Relaxed structures: Pnma NiGe(011) on Pnma TiSi(001)

2 cells of NiGe(011) on 3 of TiSi(001), with [01-1] along [100]; the film is strained by +2.4% and −3.2% in the plane and −0.1% along its normal. The learned potential PET-MAD placed the film on the substrate, for up to three pairs of terminations. DFT then relaxed up to 6 Å on each side of the interface, with the rest of the substrate held and the rest of the film rigid, and the same atoms of each slab alone.

The interface (32 Ge, 32 Ni, 30 Si and 30 Ti atoms), relaxed in r2SCAN+rVV10:
124
Lattice="0 6.4998 0 -10.8808 0 0 0 0 38.4" pbc="T T F"
Si -8.162 0.216 7.618
Si -4.535 0.216 7.618
Si -0.908 0.216 7.618
Ti -9.977 1.908 7.716
Ti -6.35 1.908 7.716
Ti -2.723 1.908 7.716
Si -8.163 3.554 8.543
Si -4.536 3.554 8.543
Si -0.909 3.554 8.543
Ti -9.976 5.382 8.778
Ti -6.349 5.382 8.778
Ti -2.722 5.382 8.778
Ti -8.162 1.163 10.066
Ti -4.535 1.163 10.066
Ti -0.908 1.163 10.066
Si -9.975 2.981 10.101
Si -6.348 2.981 10.101
Si -2.721 2.981 10.101
Ti -8.161 4.403 11.226
Ti -4.534 4.403 11.226
Ti -0.907 4.403 11.226
Si -9.975 6.213 11.177
Si -6.348 6.213 11.177
Si -2.721 6.213 11.177
Ti -9.974 2.107 12.514
Ti -6.347 2.107 12.514
Ti -2.72 2.107 12.514
Si -8.161 0.286 12.597
Si -4.534 0.286 12.597
Si -0.907 0.286 12.597
Si -8.161 3.536 13.647
Si -4.534 3.536 13.647
Si -0.907 3.536 13.647
Ti -6.346 5.345 13.701
Ti -9.977 5.35 13.72
Ti -2.719 5.357 13.733
Ti -0.912 1.149 15.008
Ti -8.156 1.153 15.005
Ti -4.531 1.151 15.017
Si -9.975 2.966 15.093
Si -6.349 2.978 15.077
Si -2.714 2.963 15.115
Ti -4.53 4.463 16.123
Si -9.982 6.245 16.118
Si -6.37 6.213 16.096
Si -2.693 6.219 16.168
Ti -8.175 4.39 16.26
Ti -0.885 4.385 16.254
Ti -6.4 2.108 17.443
Ti -9.947 2.135 17.499
Ti -2.723 2.064 17.547
Si -8.134 0.3 17.602
Si -4.57 0.272 17.577
Si -0.912 0.306 17.655
Si -4.6 3.468 18.365
Ti -9.98 5.31 18.514
Si -0.96 3.398 18.748
Ti -2.738 5.226 18.737
Ti -6.338 5.327 18.696
Si -8.095 3.526 18.814
Ge -3.781 0.863 20.045
Ge -9.38 0.767 20.076
Ge -10.109 3.822 20.47
Ni -2.445 2.81 20.566
Ge -4.486 4.016 20.608
Ni -8.175 5.227 20.836
Ni -8.201 2.595 20.976
Ni -0.092 5.921 21.147
Ni -5.457 6.041 21.123
Ni -5.408 2.028 21.425
Ni -2.786 5.391 21.355
Ni -10.834 2.017 21.565
Ge -7.253 0.671 21.994
Ge -1.77 0.812 22.063
Ge -6.613 3.969 22.091
Ge -1.169 3.994 22.221
Ge -3.767 2.33 23.084
Ge -9.801 5.583 23.105
Ge -9.166 2.312 23.182
Ge -4.421 5.585 23.186
Ni -5.526 0.988 23.927
Ni -0.059 0.987 23.955
Ni -8.124 4.262 23.99
Ni -2.716 4.263 24
Ni -2.745 0.431 24.24
Ni -5.45 3.66 24.23
Ni -8.194 0.407 24.257
Ni -10.863 3.64 24.273
Ge -7.125 2.325 25.122
Ge -1.692 2.333 25.126
Ge -6.487 5.592 25.12
Ge -1.037 5.593 25.101
Ge -9.869 0.706 26.052
Ge -4.429 0.706 26.052
Ge -9.22 3.956 26.053
Ge -3.779 3.956 26.053
Ni -5.471 2.628 26.895
Ni -0.031 2.628 26.895
Ni -8.175 5.878 26.897
Ni -2.734 5.878 26.897
Ni -8.248 2.048 27.223
Ni -2.807 2.048 27.223
Ni -10.841 5.298 27.224
Ni -5.4 5.298 27.224
Ge -6.52 0.721 27.998
Ge -1.079 0.721 27.998
Ge -7.128 3.968 27.998
Ge -1.687 3.968 27.998
Ge -9.873 2.263 29.09
Ge -4.433 2.263 29.09
Ge -9.214 5.513 29.087
Ge -3.774 5.513 29.087
Ni -8.089 0.96 29.767
Ni -2.649 0.96 29.767
Ni -5.558 4.21 29.768
Ni -0.117 4.21 29.768
Ni -5.495 0.297 30.023
Ni -0.054 0.297 30.023
Ni -8.152 3.547 30.023
Ni -2.711 3.547 30.023
Ge -6.425 2.259 30.883
Ge -0.984 2.259 30.883
Ge -7.221 5.508 30.885
Ge -1.78 5.508 30.885

The strained slab of Pnma NiGe(011) alone (32 Ge and 32 Ni atoms), relaxed in r2SCAN+rVV10:
64
Lattice="0 6.4998 0 -10.8808 0 0 0 0 24" pbc="T T F"
Ge -9.156 0.829 6.633
Ge -3.716 0.829 6.633
Ge -9.948 4.078 6.633
Ge -4.508 4.078 6.633
Ni -8.242 2.789 7.569
Ni -2.802 2.789 7.569
Ni -10.862 6.04 7.569
Ni -5.422 6.04 7.569
Ni -10.812 2.117 7.806
Ni -5.372 2.117 7.806
Ni -8.292 5.367 7.806
Ni -2.852 5.367 7.806
Ge -7.161 0.814 8.467
Ge -1.721 0.814 8.467
Ge -6.503 4.064 8.467
Ge -1.063 4.064 8.467
Ge -9.251 2.346 9.583
Ge -3.811 2.346 9.583
Ge -9.853 5.596 9.583
Ge -4.413 5.596 9.583
Ni -5.531 1.02 10.37
Ni -0.09 1.02 10.37
Ni -8.133 4.271 10.371
Ni -2.693 4.271 10.371
Ni -8.201 0.438 10.666
Ni -2.761 0.438 10.666
Ni -5.462 3.688 10.666
Ni -0.022 3.688 10.666
Ge -7.155 2.363 11.526
Ge -1.715 2.363 11.526
Ge -6.509 5.613 11.526
Ge -1.068 5.613 11.526
Ge -9.877 0.726 12.459
Ge -4.437 0.726 12.459
Ge -9.228 3.977 12.46
Ge -3.787 3.977 12.46
Ni -5.48 2.649 13.302
Ni -0.039 2.649 13.302
Ni -8.183 5.899 13.304
Ni -2.743 5.899 13.304
Ni -8.256 2.069 13.629
Ni -2.816 2.069 13.629
Ni -10.849 5.319 13.631
Ni -5.409 5.319 13.631
Ge -6.528 0.742 14.405
Ge -1.088 0.742 14.405
Ge -7.136 3.989 14.404
Ge -1.695 3.989 14.404
Ge -9.881 2.284 15.496
Ge -4.441 2.284 15.496
Ge -9.222 5.534 15.493
Ge -3.782 5.534 15.493
Ni -8.097 0.981 16.174
Ni -2.657 0.981 16.174
Ni -5.566 4.23 16.175
Ni -0.125 4.23 16.175
Ni -5.503 0.317 16.429
Ni -0.063 0.317 16.429
Ni -8.16 3.568 16.43
Ni -2.72 3.568 16.43
Ge -6.433 2.279 17.29
Ge -0.993 2.279 17.29
Ge -7.229 5.529 17.291
Ge -1.789 5.529 17.291
